Relaxed structures from a DFT study of these cases:
- Si on Rh's site in RhSi (Pnma)
- Rh on Si's site in RhSi (Pnma)
- Rh vacancy in RhSi (Pnma)
- Si vacancy in RhSi (Pnma)
- interstitial Rh in RhSi (Pnma)
- interstitial Si in RhSi (Pnma)

They can include metastable forms and reference structures, such as a clean host or a free molecule. Learned potentials proposed many of the starting structures, and made any amorphous part.

A periodic cell (96 Rh and 97 Si atoms), relaxed in r2SCAN:
193
Lattice="-11.0899 9.2842 0 11.0899 9.2842 0 0 -9.2842 -12.7443" pbc="T T T"
Si 1.766 -6.967 -12.385
Si 1.75 -3.864 -12.368
Si -9.306 -0.774 -12.374
Si 1.751 -0.774 -12.364
Si 7.302 -0.774 -12.424
Si 1.75 2.317 -12.368
Si 7.298 2.299 -12.408
Si -3.792 5.437 -12.408
Si 1.766 5.42 -12.385
Si -3.792 -3.873 -12.349
Si -3.8 -0.774 -12.34
Si -3.792 2.326 -12.349
Rh 0.012 -5.447 -11.461
Rh 5.549 -2.298 -11.473
Rh 5.549 0.751 -11.473
Rh 5.551 3.833 -11.465
Rh -5.539 3.903 -11.465
Rh 0.012 3.899 -11.461
Rh 0.02 6.975 -11.477
Rh 0.02 10.046 -11.477
Rh -5.525 -2.333 -11.445
Rh 0.001 -2.322 -11.409
Rh -5.525 0.786 -11.445
Rh 0.001 0.774 -11.409
Rh -2.768 -5.477 -10.873
Rh 2.785 -5.42 -10.858
Rh 8.327 0.747 -10.88
Rh -8.29 0.774 -10.858
Rh -2.768 3.93 -10.873
Rh 2.785 3.873 -10.858
Rh -2.762 6.99 -10.88
Rh 2.8 6.963 -10.858
Rh -2.762 -2.317 -10.792
Rh 2.767 -2.321 -10.83
Rh -2.762 0.77 -10.792
Rh 2.767 0.773 -10.83
Si -1.02 -3.916 -9.95
Si -6.532 -0.774 -9.93
Si -1.021 -0.774 -9.886
Si 4.491 -0.774 -9.925
Si -6.548 2.337 -9.933
Si 4.501 2.295 -9.938
Si 10.066 2.284 -9.937
Si -1.02 2.369 -9.95
Si -6.589 5.442 -9.938
Si 4.542 5.4 -9.933
Si -1.024 5.453 -9.937
Si -1.02 8.511 -9.937
Si 1.028 -5.491 -9.228
Si -4.511 -2.355 -9.156
Si 6.55 0.743 -9.225
Si -4.511 0.807 -9.156
Si 6.523 3.778 -9.232
Si 1.028 3.943 -9.228
Si -4.567 3.959 -9.232
Si -4.54 6.994 -9.225
Si 1.041 6.988 -9.224
Si 1.041 10.033 -9.224
Si 0.999 -2.359 -9.144
Si 0.999 0.811 -9.144
Rh 2.728 -0.774 -8.253
Rh 8.299 2.225 -8.281
Rh -8.319 2.307 -8.284
Rh 2.751 2.353 -8.271
Rh -2.807 2.557 -8.338
Rh 8.283 5.179 -8.338
Rh -8.339 5.384 -8.271
Rh 2.771 5.43 -8.284
Rh -2.791 5.512 -8.281
Rh -2.791 8.511 -8.279
Rh 2.789 8.511 -8.279
Rh -2.724 -0.774 -8.153
Rh 0.003 -4.02 -7.66
Rh -5.53 -0.774 -7.669
Rh 5.506 -0.774 -7.669
Rh 5.517 2.265 -7.671
Rh -5.552 2.394 -7.674
Rh 0.003 2.473 -7.66
Rh 5.537 5.343 -7.674
Rh -5.573 5.472 -7.671
Rh -0.003 5.494 -7.67
Rh 0.002 8.511 -7.669
Rh -0.003 11.527 -7.67
Rh -0.013 -0.774 -7.589
Si -1.767 -2.656 -6.956
Si -1.767 1.108 -6.956
Si 3.813 6.952 -6.754
Si 3.813 10.069 -6.754
Si 3.756 0.783 -6.739
Si 9.345 3.729 -6.722
Si -7.298 3.864 -6.74
Si 3.792 3.873 -6.74
Si -1.745 4.008 -6.722
Si -7.334 6.954 -6.739
Si -1.746 7.004 -6.715
Si -1.746 10.017 -6.715
Si 1.776 -0.774 -5.962
Si 7.271 2.26 -6.014
Si -3.813 2.43 -6.023
Si 1.769 2.385 -6.011
Si 7.276 5.307 -6.023
Si -9.321 5.352 -6.011
Si 1.769 5.448 -6.022
Si -3.819 5.477 -6.014
Si -3.826 8.511 -6.013
Si 1.782 8.511 -6.019
Si 1.769 11.573 -6.022
Si -3.948 -0.774 -5.931
Si -1.525 -0.774 -5.696
Rh -0.011 -2.472 -5.066
Rh -0.011 0.925 -5.066
Rh 5.55 3.818 -5.085
Rh -5.54 3.919 -5.085
Rh 0.018 3.968 -5.072
Rh 5.566 6.895 -5.1
Rh -5.565 6.978 -5.079
Rh 0.02 6.997 -5.069
Rh -5.565 10.043 -5.079
Rh 0.02 10.024 -5.069
Rh 5.566 10.126 -5.1
Rh 0.018 13.053 -5.072
Rh 2.749 0.817 -4.474
Rh -2.746 0.89 -4.534
Rh -8.303 3.831 -4.471
Rh 8.325 3.778 -4.476
Rh 2.787 3.906 -4.471
Rh -2.765 3.959 -4.476
Rh 8.344 6.847 -4.534
Rh -8.341 6.92 -4.474
Rh -2.773 6.999 -4.46
Rh 2.803 6.969 -4.48
Rh -2.773 10.022 -4.46
Rh 2.803 10.052 -4.48
Si 4.553 8.511 -3.588
Si 4.52 2.315 -3.536
Si -1.012 2.442 -3.529
Si -6.57 5.422 -3.536
Si 4.534 5.392 -3.543
Si -1.021 5.476 -3.519
Si -6.594 8.511 -3.545
Si -1.022 8.511 -3.513
Si -1.021 11.545 -3.519
Si 4.534 11.629 -3.543
Si -1.012 14.579 -3.529
Si -0.897 -0.774 -3.416
Si 1.032 0.821 -2.783
Si 6.565 3.846 -2.817
Si -4.525 3.891 -2.817
Si 1.033 3.92 -2.809
Si -10.058 6.915 -2.783
Si -4.541 6.974 -2.808
Si 1.04 6.983 -2.812
Si 6.577 6.951 -2.837
Si -4.541 10.048 -2.808
Si 1.04 10.038 -2.812
Si 6.577 10.07 -2.837
Si 1.033 13.101 -2.809
Rh 8.326 8.511 -1.95
Rh -2.782 2.346 -1.922
Rh 2.765 2.343 -1.895
Rh 2.768 5.436 -1.892
Rh -2.785 5.453 -1.873
Rh -8.332 8.511 -1.899
Rh -2.787 8.511 -1.86
Rh 2.778 8.511 -1.901
Rh -2.785 11.568 -1.873
Rh 2.768 11.585 -1.892
Rh -2.782 14.676 -1.922
Rh 2.765 14.678 -1.895
Rh 0.011 -0.774 -1.266
Rh -0.007 2.378 -1.29
Rh -5.554 5.414 -1.278
Rh 5.538 5.419 -1.302
Rh -0.01 5.457 -1.268
Rh -5.559 8.511 -1.273
Rh -0.007 8.511 -1.26
Rh 5.551 8.511 -1.325
Rh -5.554 11.607 -1.278
Rh -0.01 11.564 -1.268
Rh 5.538 11.602 -1.302
Rh -0.007 14.644 -1.29
Si -1.763 3.885 -0.366
Si 3.791 3.881 -0.367
Si -7.289 6.958 -0.37
Si 3.789 6.972 -0.36
Si 3.789 10.049 -0.36
Si -7.289 10.063 -0.37
Si 9.347 10.074 -0.397
Si -1.763 13.136 -0.366
Si 3.791 13.14 -0.367
Si -1.743 16.232 -0.397
Si -1.758 6.975 -0.319
Si -1.758 10.046 -0.319

A periodic cell (97 Rh and 96 Si atoms), relaxed in r2SCAN:
193
Lattice="-11.0899 9.2842 0 11.0899 9.2842 0 0 -9.2842 -12.7443" pbc="T T T"
Si 1.763 -6.986 -12.39
Si -3.803 -3.872 -12.359
Si 1.761 -3.881 -12.367
Si -9.343 -0.774 -12.406
Si 1.76 -0.774 -12.361
Si 7.302 -0.774 -12.42
Si -3.803 2.325 -12.359
Si 1.761 2.334 -12.367
Si 7.293 2.321 -12.388
Si -3.797 5.415 -12.388
Si 1.763 5.439 -12.39
Si -3.784 -0.774 -12.33
Rh 0.022 -5.458 -11.461
Rh 5.551 -2.31 -11.476
Rh 5.551 0.762 -11.476
Rh -5.538 3.874 -11.461
Rh 0.022 3.91 -11.461
Rh 5.552 3.863 -11.461
Rh 0.011 6.978 -11.488
Rh 0.011 10.043 -11.488
Rh -5.524 -2.313 -11.435
Rh 0.012 -2.336 -11.426
Rh -5.524 0.766 -11.435
Rh 0.012 0.789 -11.426
Rh 2.794 -5.45 -10.857
Rh -8.295 0.753 -10.86
Rh 8.324 0.757 -10.877
Rh 2.794 3.903 -10.857
Rh -2.766 6.98 -10.877
Rh 2.795 6.984 -10.86
Rh -2.762 -5.454 -10.85
Rh -2.755 -2.372 -10.821
Rh 2.776 -2.335 -10.84
Rh -2.755 0.824 -10.821
Rh 2.776 0.788 -10.84
Rh -2.762 3.907 -10.85
Si -1.007 -3.919 -9.941
Si -6.533 -0.774 -9.899
Si -1.025 -0.774 -9.948
Si 4.493 -0.774 -9.935
Si -6.542 2.311 -9.924
Si 4.507 2.308 -9.943
Si 10.061 2.283 -9.939
Si -1.007 2.371 -9.941
Si -6.583 5.429 -9.943
Si 4.548 5.426 -9.924
Si -1.029 5.454 -9.939
Si -1.027 8.511 -9.943
Si 1.039 -5.502 -9.236
Si 1.01 -2.363 -9.163
Si 6.546 0.746 -9.231
Si 1.01 0.816 -9.163
Si 6.526 3.801 -9.22
Si -4.564 3.936 -9.22
Si 1.039 3.954 -9.236
Si -4.543 6.991 -9.231
Si 1.034 6.994 -9.23
Si 1.034 10.027 -9.23
Si -4.476 -2.324 -9.146
Si -4.476 0.777 -9.146
Rh -2.756 -0.774 -8.323
Rh 2.751 -0.774 -8.261
Rh 8.296 2.232 -8.279
Rh -8.317 2.292 -8.28
Rh 2.756 2.354 -8.277
Rh -2.797 2.533 -8.309
Rh 8.293 5.204 -8.309
Rh -8.334 5.383 -8.277
Rh 2.773 5.445 -8.28
Rh -2.794 5.504 -8.279
Rh -2.791 8.511 -8.282
Rh 2.774 8.511 -8.274
Rh 0.005 -4.038 -7.682
Rh 0.019 -0.774 -7.721
Rh 5.513 -0.774 -7.68
Rh 5.514 2.267 -7.679
Rh -5.546 2.364 -7.671
Rh 0.005 2.491 -7.682
Rh 5.543 5.373 -7.671
Rh -5.575 5.47 -7.679
Rh -0.002 5.497 -7.674
Rh -0.003 8.511 -7.668
Rh -0.002 11.524 -7.674
Rh -5.546 -0.774 -7.627
Si -1.71 -2.66 -6.892
Si -1.71 1.113 -6.892
Si 3.745 0.764 -6.736
Si 9.352 3.735 -6.718
Si -7.291 3.858 -6.748
Si 3.799 3.879 -6.748
Si -1.738 4.002 -6.718
Si -7.345 6.973 -6.736
Si -1.742 7.004 -6.723
Si 3.813 6.964 -6.739
Si -1.742 10.017 -6.723
Si 3.813 10.057 -6.739
Si 7.264 2.245 -6.032
Si -3.811 2.445 -6.017
Si 1.781 2.39 -6.028
Si -9.309 5.347 -6.028
Si 7.279 5.292 -6.017
Si -3.826 5.491 -6.032
Si 1.775 5.451 -6.021
Si -3.823 8.511 -6.025
Si 1.776 8.511 -6.011
Si 1.775 11.57 -6.021
Si 1.653 -0.774 -5.945
Si -3.973 -0.774 -5.833
Rh -1.73 -0.774 -5.76
Rh 0.033 -2.624 -5.063
Rh 0.033 1.077 -5.063
Rh 5.548 3.8 -5.088
Rh -5.542 3.936 -5.088
Rh 0.029 3.987 -5.066
Rh 5.55 6.872 -5.082
Rh -5.555 6.988 -5.088
Rh 0.019 6.99 -5.068
Rh -5.555 10.033 -5.088
Rh 0.019 10.032 -5.068
Rh 5.55 10.149 -5.082
Rh 0.029 13.034 -5.066
Rh 2.766 0.802 -4.478
Rh -8.297 3.837 -4.471
Rh 2.793 3.9 -4.471
Rh -2.769 4.029 -4.467
Rh -8.324 6.935 -4.478
Rh -2.767 7.003 -4.466
Rh 2.794 6.968 -4.472
Rh -2.767 10.018 -4.466
Rh 2.794 10.053 -4.472
Rh -2.769 12.992 -4.467
Rh -2.781 1.16 -4.369
Rh 8.309 6.576 -4.369
Si -1.007 -0.774 -3.573
Si 4.562 8.511 -3.587
Si 4.51 2.294 -3.541
Si -1.026 2.49 -3.484
Si -6.579 5.443 -3.541
Si 4.531 5.379 -3.531
Si -1.018 5.483 -3.505
Si -6.608 8.511 -3.549
Si -1.014 8.511 -3.511
Si -1.018 11.538 -3.505
Si 4.531 11.643 -3.531
Si -1.026 14.531 -3.484
Si 0.994 0.806 -2.834
Si 6.551 3.824 -2.817
Si -4.539 3.913 -2.817
Si 1.044 3.911 -2.801
Si -10.096 6.931 -2.834
Si 6.576 6.924 -2.808
Si -4.539 6.984 -2.819
Si 1.043 6.98 -2.802
Si -4.539 10.037 -2.819
Si 1.043 10.041 -2.802
Si 6.576 10.097 -2.808
Si 1.044 13.11 -2.801
Rh 2.757 2.312 -1.896
Rh -2.797 2.431 -1.856
Rh 2.762 5.417 -1.889
Rh -2.793 5.462 -1.867
Rh -8.346 8.511 -1.903
Rh -2.784 8.511 -1.864
Rh 2.78 8.511 -1.897
Rh 8.315 8.511 -1.941
Rh -2.793 11.559 -1.867
Rh 2.762 11.605 -1.889
Rh -2.797 14.59 -1.856
Rh 2.757 14.709 -1.896
Rh -0.017 -0.774 -1.335
Rh -0.011 2.361 -1.289
Rh -5.565 5.445 -1.278
Rh -0.01 5.445 -1.264
Rh 5.524 5.389 -1.289
Rh -5.559 8.511 -1.275
Rh -0.004 8.511 -1.259
Rh 5.55 8.511 -1.324
Rh -5.565 11.576 -1.278
Rh -0.01 11.576 -1.264
Rh 5.524 11.632 -1.289
Rh -0.011 14.66 -1.289
Si 3.787 3.855 -0.368
Si -7.293 6.978 -0.363
Si 3.792 6.965 -0.366
Si -7.293 10.043 -0.363
Si 3.792 10.056 -0.366
Si 9.329 10.076 -0.412
Si 3.787 13.166 -0.368
Si -1.761 16.229 -0.412
Si -1.753 3.907 -0.334
Si -1.755 6.974 -0.322
Si -1.755 10.047 -0.322
Si -1.753 13.114 -0.334

A periodic cell (96 Rh and 95 Si atoms), relaxed in r2SCAN:
191
Lattice="-11.0899 9.2842 0 11.0899 9.2842 0 0 -9.2842 -12.7443" pbc="T T T"
Si 1.75 -6.987 -12.378
Si -3.773 -3.89 -12.369
Si 1.734 -3.876 -12.375
Si 7.33 -0.888 -12.437
Si -9.348 -0.793 -12.409
Si -3.773 -0.753 -12.369
Si 1.734 -0.766 -12.375
Si 1.75 2.345 -12.378
Si 7.311 2.258 -12.376
Si -3.778 2.384 -12.376
Si 1.742 5.435 -12.409
Si -3.76 5.53 -12.437
Rh 0.006 -5.461 -11.459
Rh -5.507 -2.321 -11.462
Rh 0.001 -2.321 -11.462
Rh 5.561 0.73 -11.456
Rh -5.525 0.797 -11.458
Rh 0.006 0.819 -11.459
Rh 5.565 3.845 -11.458
Rh -5.529 3.912 -11.456
Rh 0.015 3.937 -11.464
Rh 0.015 9.99 -11.464
Rh 5.53 -2.321 -11.442
Rh 0.042 6.963 -11.407
Rh -2.76 -5.473 -10.854
Rh -2.754 -2.321 -10.855
Rh -8.3 0.748 -10.856
Rh 8.331 0.665 -10.857
Rh -2.76 0.831 -10.854
Rh 2.79 3.894 -10.856
Rh -2.759 3.977 -10.857
Rh 2.821 6.963 -10.859
Rh 2.778 -5.422 -10.85
Rh 2.764 -2.321 -10.846
Rh 2.778 0.78 -10.85
Rh -2.805 6.963 -10.77
Si -1.023 -3.887 -9.946
Si -6.549 -0.771 -9.936
Si -1.023 -0.755 -9.946
Si 4.509 -0.779 -9.91
Si -6.565 2.335 -9.937
Si 4.524 2.307 -9.937
Si 10.066 2.272 -9.936
Si -1.024 2.371 -9.936
Si -6.581 5.422 -9.91
Si 4.541 5.413 -9.936
Si -1.039 5.455 -9.904
Si -1.039 8.471 -9.904
Si 1.008 -5.428 -9.202
Si -4.516 -2.321 -9.201
Si 1.001 -2.321 -9.201
Si -4.525 0.786 -9.203
Si 1.008 0.786 -9.202
Si 6.557 0.757 -9.204
Si -4.532 3.886 -9.204
Si 1.021 3.884 -9.201
Si 6.565 3.856 -9.203
Si -4.536 6.963 -9.17
Si 1.038 6.963 -9.214
Si 1.021 10.042 -9.201
Rh -2.783 -0.754 -8.286
Rh 2.751 -0.773 -8.264
Rh -8.333 2.321 -8.275
Rh -2.79 2.347 -8.275
Rh 2.757 2.321 -8.275
Rh 8.3 2.295 -8.275
Rh -8.339 5.416 -8.264
Rh 2.765 5.415 -8.273
Rh 8.307 5.396 -8.286
Rh 2.765 8.511 -8.273
Rh -2.795 5.39 -8.231
Rh -2.795 8.537 -8.231
Rh -0.016 -3.878 -7.677
Rh -5.555 -0.769 -7.675
Rh -0.016 -0.764 -7.677
Rh -5.561 2.326 -7.67
Rh -0.015 2.338 -7.667
Rh 5.529 2.316 -7.67
Rh -0.014 5.429 -7.661
Rh 5.535 5.411 -7.675
Rh -0.014 8.497 -7.661
Rh -0.015 11.589 -7.667
Rh 5.525 -0.769 -7.648
Rh -5.565 5.411 -7.648
Si -1.757 -2.321 -6.76
Si -1.747 0.781 -6.75
Si 3.79 0.774 -6.736
Si -7.3 3.868 -6.736
Si -1.744 3.865 -6.718
Si 3.792 3.867 -6.738
Si 9.343 3.861 -6.75
Si -7.302 6.963 -6.728
Si -1.765 6.963 -6.723
Si 3.789 6.963 -6.74
Si -1.744 10.062 -6.718
Si 3.792 10.059 -6.738
Si -3.788 -0.774 -6.026
Si 1.749 -0.778 -6.007
Si -3.801 2.318 -6.016
Si 1.752 2.316 -6.012
Si 7.289 2.324 -6.016
Si -9.341 5.42 -6.007
Si -3.793 5.409 -5.981
Si 1.752 5.415 -6.008
Si 7.302 5.416 -6.026
Si -3.793 8.517 -5.981
Si 1.752 8.511 -6.008
Si 1.752 11.611 -6.012
Rh 0.01 -2.321 -5.103
Rh 0.015 0.761 -5.085
Rh -5.529 3.851 -5.075
Rh 0.015 3.856 -5.075
Rh 5.558 3.882 -5.083
Rh -5.53 6.963 -5.073
Rh 0.007 6.963 -5.074
Rh 5.552 6.963 -5.093
Rh 5.558 10.045 -5.083
Rh -5.529 10.075 -5.075
Rh 0.015 10.07 -5.075
Rh 0.015 13.165 -5.085
Rh -2.756 0.777 -4.499
Rh 2.794 0.774 -4.479
Rh -2.756 3.838 -4.464
Rh -8.296 3.868 -4.479
Rh 2.784 3.864 -4.477
Rh 8.334 3.865 -4.499
Rh -8.305 6.963 -4.473
Rh -2.762 6.963 -4.457
Rh 2.776 6.963 -4.475
Rh 8.327 6.963 -4.494
Rh -2.756 10.088 -4.464
Rh 2.784 10.063 -4.477
Si 4.511 5.422 -3.551
Si 4.511 8.505 -3.551
Si -1.028 -0.806 -3.543
Si -1.018 2.3 -3.543
Si 4.532 2.335 -3.543
Si -6.546 5.412 -3.546
Si -1.019 5.409 -3.548
Si -6.546 8.514 -3.546
Si -1.019 8.517 -3.548
Si -1.018 11.626 -3.543
Si 4.532 11.591 -3.543
Si -1.028 14.732 -3.543
Si 1.04 0.765 -2.832
Si -4.519 3.836 -2.806
Si 1.015 3.854 -2.814
Si 6.586 3.912 -2.82
Si -10.09 6.963 -2.794
Si -4.516 6.963 -2.8
Si 1.004 6.963 -2.81
Si 6.56 6.963 -2.84
Si 6.586 10.014 -2.82
Si -4.519 10.09 -2.806
Si 1.015 10.073 -2.814
Si 1.04 13.162 -2.832
Rh -2.783 2.257 -1.885
Rh 2.761 2.317 -1.895
Rh -2.779 5.387 -1.889
Rh 2.742 5.413 -1.895
Rh -8.307 8.501 -1.899
Rh -2.779 8.54 -1.889
Rh 2.742 8.513 -1.895
Rh 8.255 8.468 -1.932
Rh 2.761 11.61 -1.895
Rh -2.783 11.67 -1.885
Rh -2.835 14.743 -1.932
Rh 2.783 14.71 -1.899
Rh -0.008 -0.7 -1.341
Rh -0.017 2.293 -1.291
Rh -5.537 5.396 -1.285
Rh -0.021 5.393 -1.288
Rh 5.501 5.437 -1.291
Rh -5.537 8.531 -1.285
Rh -0.021 8.534 -1.288
Rh 5.501 8.489 -1.291
Rh -5.555 11.649 -1.286
Rh -0.017 11.634 -1.291
Rh 5.535 11.562 -1.286
Rh -0.008 14.626 -1.341
Si -1.762 3.827 -0.367
Si 3.783 3.876 -0.359
Si -7.27 6.963 -0.37
Si -1.762 6.963 -0.376
Si 3.762 6.963 -0.356
Si 9.331 9.933 -0.365
Si -7.287 10.056 -0.37
Si -1.762 10.1 -0.367
Si 3.783 10.05 -0.359
Si 3.803 13.155 -0.37
Si -1.759 13.278 -0.365

A periodic cell (95 Rh and 96 Si atoms), relaxed in r2SCAN:
191
Lattice="-11.0899 9.2842 0 11.0899 9.2842 0 0 -9.2842 -12.7443" pbc="T T T"
Si 1.754 -6.968 -12.384
Si -3.79 -3.871 -12.376
Si 1.751 -3.871 -12.378
Si -9.341 -0.777 -12.387
Si -3.79 -0.771 -12.376
Si 1.751 -0.772 -12.378
Si 7.294 -0.782 -12.382
Si -3.793 2.327 -12.385
Si 1.754 2.326 -12.384
Si 7.297 2.315 -12.385
Si -3.796 5.425 -12.382
Si 1.748 5.419 -12.387
Rh 0.01 -5.422 -11.455
Rh 0.008 -2.321 -11.452
Rh 5.555 -2.321 -11.452
Rh -5.532 0.775 -11.452
Rh 0.01 0.78 -11.455
Rh 5.555 0.775 -11.454
Rh -5.535 3.867 -11.454
Rh 0.012 3.87 -11.454
Rh 5.558 3.867 -11.452
Rh 0.009 6.963 -11.455
Rh 0.012 10.057 -11.454
Rh -5.531 -2.321 -11.448
Rh 2.783 -5.422 -10.851
Rh -8.304 0.768 -10.851
Rh 2.783 0.78 -10.851
Rh 8.329 0.771 -10.853
Rh -2.761 3.871 -10.853
Rh 2.786 3.874 -10.851
Rh 2.786 6.963 -10.851
Rh -2.761 -5.426 -10.848
Rh -2.761 -2.321 -10.842
Rh 2.782 -2.321 -10.848
Rh -2.761 0.784 -10.848
Rh -2.762 6.963 -10.846
Si -1.023 -3.871 -9.921
Si -6.559 -0.773 -9.916
Si -1.023 -0.771 -9.921
Si 4.525 -0.771 -9.923
Si -6.565 2.319 -9.921
Si -1.019 2.325 -9.92
Si 4.525 2.323 -9.921
Si 10.071 2.317 -9.92
Si -6.565 5.413 -9.923
Si -1.018 5.417 -9.922
Si 4.531 5.415 -9.916
Si -1.018 8.509 -9.922
Si 1.02 -5.422 -9.195
Si -4.527 -2.321 -9.181
Si 1.019 -2.321 -9.192
Si -4.523 0.775 -9.189
Si 1.02 0.78 -9.195
Si 6.564 0.774 -9.194
Si -4.526 3.868 -9.194
Si 1.021 3.872 -9.195
Si 6.567 3.867 -9.189
Si -4.528 6.963 -9.193
Si 1.022 6.963 -9.197
Si 1.021 10.055 -9.195
Rh 2.763 -0.768 -8.271
Rh -8.328 2.315 -8.266
Rh -2.785 2.317 -8.264
Rh 2.762 2.327 -8.266
Rh 8.305 2.325 -8.264
Rh -8.327 5.411 -8.271
Rh -2.784 5.414 -8.268
Rh 2.763 5.415 -8.27
Rh -2.784 8.512 -8.268
Rh 2.763 8.511 -8.27
Rh -2.777 -0.773 -8.249
Rh 8.313 5.415 -8.249
Rh -0.005 -3.874 -7.663
Rh -0.005 -0.768 -7.663
Rh 5.533 -0.773 -7.662
Rh -5.557 2.322 -7.657
Rh -0.011 2.329 -7.661
Rh 5.533 2.32 -7.657
Rh -5.557 5.415 -7.662
Rh -0.011 5.42 -7.661
Rh -0.011 8.506 -7.661
Rh -0.011 11.597 -7.661
Rh -5.546 -0.769 -7.649
Rh 5.544 5.411 -7.649
Si -1.727 -2.321 -6.743
Si -1.756 0.772 -6.724
Si 3.791 0.776 -6.735
Si -7.299 3.866 -6.735
Si -1.752 3.871 -6.735
Si 3.798 3.871 -6.733
Si 9.334 3.87 -6.724
Si -7.303 6.963 -6.738
Si -1.752 6.963 -6.735
Si 3.798 6.963 -6.741
Si -1.752 10.055 -6.735
Si 3.798 10.055 -6.733
Si 1.759 -0.77 -6.01
Si -3.792 2.327 -6.005
Si 1.752 2.323 -6.004
Si 7.298 2.315 -6.005
Si -9.331 5.412 -6.01
Si -3.795 5.419 -6.009
Si 1.759 5.419 -6.009
Si -3.795 8.507 -6.009
Si 1.759 8.508 -6.009
Si 1.752 11.604 -6.004
Si -3.775 -0.84 -5.948
Si 7.315 5.482 -5.948
Rh -0.036 -2.321 -5.091
Rh 0.009 0.762 -5.087
Rh -5.535 3.87 -5.08
Rh 0.014 3.873 -5.081
Rh 5.561 3.878 -5.072
Rh -5.536 6.963 -5.082
Rh 0.018 6.963 -5.081
Rh 5.622 6.963 -5.096
Rh 5.561 10.048 -5.072
Rh -5.535 10.057 -5.08
Rh 0.014 10.053 -5.081
Rh 0.009 13.164 -5.087
Rh -2.762 0.789 -4.482
Rh 2.782 0.773 -4.475
Rh -8.307 3.869 -4.475
Rh -2.76 3.884 -4.476
Rh 2.786 3.875 -4.476
Rh 8.327 3.853 -4.482
Rh -8.315 6.963 -4.477
Rh -2.759 6.963 -4.474
Rh 2.802 6.963 -4.472
Rh -2.76 10.042 -4.476
Rh 2.786 10.052 -4.476
Si -1.084 -0.804 -3.598
Si -1.016 2.32 -3.556
Si 4.527 2.326 -3.552
Si -1.016 11.606 -3.556
Si 4.527 11.601 -3.552
Si -1.084 14.73 -3.598
Si -6.565 5.416 -3.548
Si -1.017 5.417 -3.546
Si 4.533 5.424 -3.547
Si -6.565 8.51 -3.548
Si -1.017 8.509 -3.546
Si 4.533 8.503 -3.547
Si 6.614 6.963 -2.867
Si 1.002 0.753 -2.833
Si -4.525 3.862 -2.819
Si 1.019 3.863 -2.82
Si 6.567 3.889 -2.825
Si -10.096 6.963 -2.838
Si -4.526 6.963 -2.819
Si 1.02 6.963 -2.82
Si 6.567 10.037 -2.825
Si -4.525 10.064 -2.819
Si 1.019 10.063 -2.82
Si 1.002 13.173 -2.833
Rh -2.784 2.303 -1.898
Rh 2.758 2.315 -1.899
Rh -2.785 5.412 -1.891
Rh 2.76 5.419 -1.896
Rh -8.336 8.504 -1.899
Rh -2.785 8.515 -1.891
Rh 2.76 8.507 -1.896
Rh 8.295 8.49 -1.941
Rh -2.784 11.624 -1.898
Rh 2.758 11.612 -1.899
Rh -2.795 14.721 -1.941
Rh 2.754 14.707 -1.899
Rh -0.023 -0.781 -1.292
Rh -0.014 2.305 -1.295
Rh -5.558 5.414 -1.288
Rh -0.013 5.411 -1.289
Rh 5.531 5.433 -1.288
Rh -5.558 8.512 -1.288
Rh -0.013 8.515 -1.289
Rh 5.531 8.494 -1.288
Rh -5.557 11.617 -1.293
Rh -0.014 11.621 -1.295
Rh 5.533 11.594 -1.293
Rh -0.023 14.707 -1.292
Si -1.754 3.86 -0.368
Si 3.791 3.869 -0.369
Si -7.296 6.963 -0.363
Si -1.755 6.963 -0.365
Si 3.79 6.963 -0.361
Si 9.341 10.047 -0.368
Si -7.297 10.055 -0.368
Si -1.754 10.066 -0.368
Si 3.791 10.058 -0.369
Si -1.749 13.164 -0.368
Si 3.792 13.156 -0.368
Si -1.762 16.247 -0.368
